Trigonal La2S2Se from first principles

This crystal was derived from Sc2S2Se (P-3m1; itself a randomly generated crystal) by replacing Sc by Ga, then replacing Ga by La.

We optimised the atoms and lattice with plane-wave PBE+D3(BJ) in Quantum ESPRESSO, keeping the symmetry. We then ran the hybrid HSE06+D3(BJ) (VASP) and PBE+SOC (GPAW) on the result.

Computing times, on virtual CPUs of a shared server
Method | k-points | One run
PBE+D3(BJ) (Quantum ESPRESSO) | 7×7×2 | 8.5 min on 4 CPUs
PBE+SOC (GPAW) | 7×7×2 | not given
r2SCAN+D3(BJ) (VASP) | 7×7×2 | not given
HSE06+D3(BJ) (VASP) | 4×4×1 | not given
One run is the wall time to compute the 5-atom cell from scratch, at fixed geometry with those k-points, plus any analysis of its bands, orbitals and charges, which differs between methods.

A machine-learned potential finds that this structure, once disturbed, distorts and gains at least 563 meV per atom. The HSE06+D3(BJ) k-mesh misses a band edge, which was reached by a step of 0.22 eV along the PBE+D3(BJ) bands. The formation energy's elemental references include the S8 molecule.

Band gap (eV): PBE+D3(BJ) gives 1.76, HSE06+D3(BJ) gives 2.41, PBE+SOC gives 1.61
Formation energy (eV/atom): PBE+D3(BJ) gives −1.677
Volume per atom (Å³): PBE+D3(BJ) gives 37.01
Harmonic-mean electron mass (m_e): PBE+SOC gives 0.858

In PBE+D3(BJ) the gap is indirect; the valence edge is mainly Se p; the conduction edge is mainly La d.

At 0 K, PBE+D3(BJ) in the program VASP finds it unstable, with imaginary vibration at the zone centre (down to 42i cm⁻¹).

data_La2S2Se
_symmetry_space_group_name_H-M 'P-3m1'
_symmetry_Int_Tables_number 164
_cell_length_a 4.592
_cell_length_b 4.592
_cell_length_c 10.131
_cell_angle_alpha 90
_cell_angle_beta 90
_cell_angle_gamma 120
loop_
_atom_site_label
_atom_site_fract_x
_atom_site_fract_y
_atom_site_fract_z
S1 0.6667 0.3333 0.1485
La1 0 0 0.2315
Se1 0 0 0.5